Relaxed structures: Fd-3m ZnAl2S4(111) on Fm-3m HfO2(111)

2 cells of ZnAl2S4(111) on 8 of HfO2(111), with [1-10] along [10-1]; the film is strained by +0.9% and +0.9% in the plane and −0.4% along its normal. The learned potential PET-MAD placed the film on the substrate, for up to three pairs of terminations. DFT then relaxed up to 6 Å on each side of the interface, with the rest of the substrate held and the rest of the film rigid, and the same atoms of each slab alone.

The interface (32 Al, 56 Hf, 112 O, 64 S and 16 Zn atoms), relaxed in r2SCAN+rVV10:
280
Lattice="7.1247 0 0 0 12.3404 0 0 0 56" pbc="T T F"
O 0.002 2.056 6.89
O 3.564 2.056 6.89
O 1.783 5.141 6.89
O 5.345 5.141 6.89
O 0.002 8.227 6.89
O 3.564 8.227 6.89
O 1.783 11.312 6.89
O 5.345 11.312 6.89
Hf 1.778 3.079 7.689
Hf 5.341 3.079 7.689
Hf 3.559 6.164 7.689
Hf 7.122 6.164 7.689
Hf 1.778 9.249 7.689
Hf 5.341 9.249 7.689
Hf 3.559 12.335 7.689
Hf 7.122 12.335 7.689
O 1.782 1.027 8.421
O 5.345 1.027 8.421
O 0.001 4.112 8.421
O 3.563 4.112 8.421
O 1.782 7.197 8.421
O 5.345 7.197 8.421
O 0.001 10.282 8.421
O 3.563 10.282 8.421
O 1.781 3.083 9.823
O 5.344 3.083 9.823
O 0 6.168 9.823
O 3.562 6.168 9.823
O 1.781 9.254 9.823
O 5.344 9.254 9.823
O 0 12.339 9.823
O 3.562 12.339 9.823
Hf 1.775 1.026 10.565
Hf 5.337 1.026 10.565
Hf 3.556 4.111 10.565
Hf 7.118 4.111 10.565
Hf 1.775 7.197 10.565
Hf 5.337 7.197 10.565
Hf 3.556 10.282 10.565
Hf 7.118 10.282 10.565
O 0 2.055 11.293
O 3.562 2.055 11.293
O 1.781 5.14 11.293
O 5.343 5.14 11.293
O 0 8.225 11.293
O 3.562 8.225 11.293
O 1.781 11.31 11.293
O 5.343 11.31 11.293
O 1.781 1.028 12.76
O 5.343 1.028 12.76
O 0 4.114 12.76
O 3.562 4.114 12.76
O 1.781 7.199 12.76
O 5.343 7.199 12.76
O 0 10.284 12.76
O 3.562 10.284 12.76
Hf 0 2.057 13.487
Hf 3.562 2.057 13.487
Hf 1.781 5.142 13.487
Hf 5.343 5.142 13.487
Hf 0 8.227 13.487
Hf 3.562 8.227 13.487
Hf 1.781 11.312 13.487
Hf 5.343 11.312 13.487
O 0 0 14.214
O 3.562 0 14.214
O 1.781 3.085 14.214
O 5.343 3.085 14.214
O 0 6.17 14.214
O 3.562 6.17 14.214
O 1.781 9.255 14.214
O 5.343 9.255 14.214
O 0 2.057 15.669
O 3.562 2.057 15.669
O 1.781 5.142 15.669
O 5.343 5.142 15.669
O 0 8.227 15.669
O 3.562 8.227 15.669
O 1.781 11.312 15.669
O 5.343 11.312 15.669
Hf 0 0 16.396
Hf 3.562 0 16.396
Hf 1.781 3.085 16.396
Hf 5.343 3.085 16.396
Hf 0 6.17 16.396
Hf 3.562 6.17 16.396
Hf 1.781 9.255 16.396
Hf 5.343 9.255 16.396
O 1.781 1.028 17.123
O 5.343 1.028 17.123
O 0 4.114 17.123
O 3.562 4.114 17.123
O 1.781 7.199 17.123
O 5.343 7.199 17.123
O 0 10.284 17.123
O 3.562 10.284 17.123
O 0 0 18.577
O 3.562 0 18.577
O 1.781 3.085 18.577
O 5.343 3.085 18.577
O 0 6.17 18.577
O 3.562 6.17 18.577
O 1.781 9.255 18.577
O 5.343 9.255 18.577
Hf 1.781 1.028 19.305
Hf 5.343 1.028 19.305
Hf 0 4.114 19.305
Hf 3.562 4.114 19.305
Hf 1.781 7.199 19.305
Hf 5.343 7.199 19.305
Hf 0 10.284 19.305
Hf 3.562 10.284 19.305
O 0 2.057 20.032
O 3.562 2.057 20.032
O 1.781 5.142 20.032
O 5.343 5.142 20.032
O 0 8.227 20.032
O 3.562 8.227 20.032
O 1.781 11.312 20.032
O 5.343 11.312 20.032
O 1.782 1.112 21.425
O 5.344 7.152 21.412
O 1.781 7.064 21.515
O 3.665 10.32 21.489
O 7.022 10.32 21.489
O 5.343 0.989 21.594
O 0.085 4.145 21.585
O 3.478 4.145 21.585
Hf 5.343 11.315 22.135
Hf 0.024 8.22 22.227
Hf 3.537 8.22 22.226
Hf 1.781 11.251 22.168
Hf 0.016 2.06 22.299
Hf 3.545 2.059 22.3
Hf 1.781 5.149 22.255
Hf 5.343 5.202 22.287
O 1.781 9.248 22.561
O 5.344 3.161 22.919
O 0.194 0.01 22.981
O 3.369 0.009 22.982
O 5.343 9.049 22.957
O 3.652 6.287 23.096
O 7.034 6.287 23.097
O 1.781 2.909 23.198
O 5.344 11.273 24.134
O 1.781 5.168 24.349
O 3.825 1.934 24.499
O 6.862 1.935 24.5
O 5.343 5.123 24.486
O 0.178 8.487 24.484
O 3.383 8.486 24.486
O 1.781 11.024 24.585
Hf 5.343 9.216 24.996
Hf 0 12.273 25.031
Hf 3.562 12.273 25.031
Hf 5.343 3.218 25.184
Hf 0.057 6.141 25.238
Hf 3.503 6.141 25.238
Hf 1.78 3.112 25.305
Hf 1.78 9.19 25.59
O 1.782 0.968 25.813
O 0.067 4.116 25.784
O 3.494 4.115 25.784
O 5.344 7.266 25.803
O 1.78 7.132 25.895
O 5.343 0.394 26.101
O 3.964 10.442 26.1
O 6.723 10.441 26.101
Al 5.343 11.225 27.149
Zn 1.781 0.953 27.923
Zn 5.343 7.161 28.028
S 5.343 2.998 28.221
S 1.78 3.166 28.161
S 0.13 6.054 28.151
S 3.43 6.055 28.15
S 1.78 9.252 28.286
S 5.343 9.348 28.538
S 3.67 12.207 28.517
S 7.015 12.208 28.518
Al 3.582 4.071 29.504
Al 7.103 4.072 29.505
Al 1.78 7.12 29.527
Al 5.343 1.06 29.735
Al 0.022 10.213 29.802
Al 3.539 10.213 29.803
S 1.781 5.083 30.837
S 3.683 2.139 31.043
S 7.002 2.14 31.044
S 5.342 4.926 30.972
S 0.169 8.206 31.047
S 3.39 8.207 31.048
S 5.343 11.281 31.018
S 1.78 11.101 31.129
Zn 1.78 1.022 31.813
Zn 5.342 7.115 31.791
Al 5.342 3.028 32.538
Al 1.779 9.198 32.538
Zn 1.781 5.086 33.268
Zn 5.344 11.256 33.268
S 5.339 1.126 34.026
S 3.692 3.975 34.025
S 6.995 3.982 34.03
S 1.776 7.296 34.026
S 0.13 10.146 34.025
S 3.432 10.152 34.03
S 1.779 0.969 34.134
S 5.341 7.139 34.134
Al 3.562 1.999 35.409
Al 7.124 1.998 35.41
Al 5.342 5.084 35.41
Al 0 8.169 35.409
Al 3.561 8.168 35.41
Al 1.779 11.254 35.41
S 5.345 3.029 36.685
S 1.782 9.199 36.685
S 0.125 0.014 36.787
S 3.429 0.025 36.79
S 1.784 2.872 36.79
S 3.688 6.184 36.787
S 6.992 6.195 36.79
S 5.347 9.043 36.79
Zn 1.775 5.082 37.55
Zn 5.338 11.253 37.55
Al 1.779 0.971 38.278
Al 5.342 7.141 38.278
Zn 5.344 3.029 39.008
Zn 1.781 9.199 39.008
S 0.13 1.919 39.765
S 3.432 1.925 39.77
S 5.339 5.239 39.766
S 3.692 8.089 39.765
S 6.995 8.096 39.77
S 1.776 11.409 39.766
S 1.779 5.083 39.873
S 5.341 11.253 39.873
Al 1.779 3.028 41.15
Al 3.562 6.113 41.149
Al 5.342 9.198 41.15
Al 0 12.283 41.149
Al 7.124 6.112 41.15
Al 3.561 12.282 41.15
S 1.782 0.972 42.425
S 5.345 7.142 42.425
S 5.347 0.816 42.53
S 0.125 4.128 42.527
S 3.429 4.138 42.53
S 1.784 6.986 42.53
S 3.688 10.298 42.527
S 6.992 10.308 42.53
Zn 5.338 3.026 43.29
Zn 1.775 9.196 43.29
Al 1.779 5.084 44.018
Al 5.342 11.255 44.018
Zn 1.779 1.039 44.717
Zn 5.341 7.094 44.703
S 1.78 3.195 45.518
S 0.091 6.012 45.49
S 3.467 6.01 45.49
S 5.342 9.31 45.458
S 3.689 12.245 45.466
S 6.993 12.248 45.466
S 5.342 3.032 45.63
S 1.78 9.192 45.672
Al 1.78 6.963 46.795
Al 3.662 10.329 46.796
Al 7.025 10.332 46.797
Al 5.341 0.999 46.987
Al 3.563 4.004 47.027
Al 7.122 4.005 47.025
S 1.779 5.104 48.194
S 5.341 11.231 48.152
Zn 1.773 1.271 48.281
S 0.048 8.23 48.267
S 3.512 8.227 48.264
S 1.785 11.211 48.263
S 3.757 2.065 48.365
S 6.917 2.071 48.368
S 5.343 4.802 48.41
Zn 5.342 6.916 48.481
Al 1.781 9.229 49.09

The strained slab of Fd-3m ZnAl2S4(111) alone (32 Al, 64 S and 16 Zn atoms), relaxed in r2SCAN+rVV10:
112
Lattice="7.1247 0 0 0 12.3404 0 0 0 35.84" pbc="T T F"
Al 5.34 11.214 7.12
Zn 1.777 1.182 7.69
S 1.776 3.294 7.789
S 0.198 6.045 7.823
S 3.355 6.045 7.823
S 5.34 9.227 7.91
S 3.607 12.223 7.894
S 7.072 12.223 7.894
S 5.34 2.999 7.989
Zn 5.339 6.836 7.953
S 1.778 9.223 8.034
Al 3.563 4.097 9.169
Al 7.115 4.098 9.169
Al 1.776 7.11 9.207
Al 5.339 1.145 9.392
Al 0.094 10.117 9.392
Al 3.461 10.117 9.393
S 5.341 11.259 10.517
S 1.777 5.072 10.562
S 3.655 2.092 10.702
S 7.023 2.092 10.703
S 5.338 4.913 10.673
S 0.127 8.201 10.727
S 3.426 8.202 10.728
S 1.777 11.139 10.729
Zn 1.776 1.01 11.494
Zn 5.339 7.077 11.479
Al 5.338 3.023 12.18
Al 1.776 9.193 12.18
Zn 1.778 5.081 12.91
Zn 5.34 11.251 12.91
S 5.335 1.121 13.668
S 3.689 3.97 13.667
S 6.992 3.977 13.672
S 1.773 7.291 13.668
S 0.127 10.141 13.667
S 3.429 10.148 13.672
S 1.776 0.964 13.775
S 5.338 7.135 13.775
Al 3.559 1.994 15.051
Al 7.121 1.993 15.052
Al 5.339 5.08 15.052
Al 3.558 8.164 15.052
Al 7.122 8.165 15.051
Al 1.776 11.25 15.052
S 5.341 3.024 16.326
S 1.779 9.194 16.326
S 0.122 0.009 16.429
S 3.426 0.02 16.432
S 1.781 2.868 16.432
S 3.685 6.179 16.429
S 6.988 6.19 16.432
S 5.343 9.038 16.432
Zn 1.772 5.078 17.192
Zn 5.335 11.248 17.192
Al 1.776 0.966 17.92
Al 5.338 7.136 17.92
Zn 5.34 3.024 18.65
Zn 1.778 9.195 18.65
S 0.127 1.914 19.407
S 3.429 1.921 19.412
S 5.335 5.234 19.408
S 3.689 8.084 19.407
S 6.992 8.091 19.412
S 1.773 11.405 19.408
S 1.776 5.078 19.515
S 5.338 11.248 19.515
Al 1.776 3.023 20.791
Al 3.559 6.108 20.791
Al 7.121 6.107 20.792
Al 5.339 9.193 20.791
Al 3.558 12.277 20.792
Al 7.122 12.278 20.791
S 1.779 0.967 22.066
S 5.341 7.137 22.066
S 5.343 0.811 22.172
S 0.122 4.123 22.169
S 3.426 4.133 22.172
S 1.781 6.981 22.172
S 3.685 10.293 22.169
S 6.988 10.303 22.172
Zn 5.335 3.021 22.932
Zn 1.772 9.191 22.932
Al 1.776 5.08 23.66
Al 5.338 11.25 23.66
Zn 5.338 7.09 24.344
Zn 1.776 1.034 24.359
S 0.088 6.007 25.132
S 3.464 6.005 25.132
S 5.339 9.306 25.1
S 3.686 12.24 25.108
S 6.989 12.243 25.107
S 1.777 3.19 25.16
S 5.339 3.028 25.272
S 1.777 9.187 25.314
Al 1.777 6.958 26.437
Al 3.659 10.324 26.438
Al 7.022 10.327 26.438
Al 5.338 0.994 26.629
Al 3.56 4 26.669
Al 7.119 4 26.666
S 1.776 5.099 27.836
S 5.338 11.226 27.794
Zn 1.77 1.266 27.922
S 0.045 8.225 27.908
S 3.509 8.222 27.906
S 1.782 11.206 27.904
S 3.753 2.06 28.006
S 6.913 2.066 28.009
S 5.34 4.797 28.052
Zn 5.339 6.912 28.123
Al 1.778 9.225 28.732
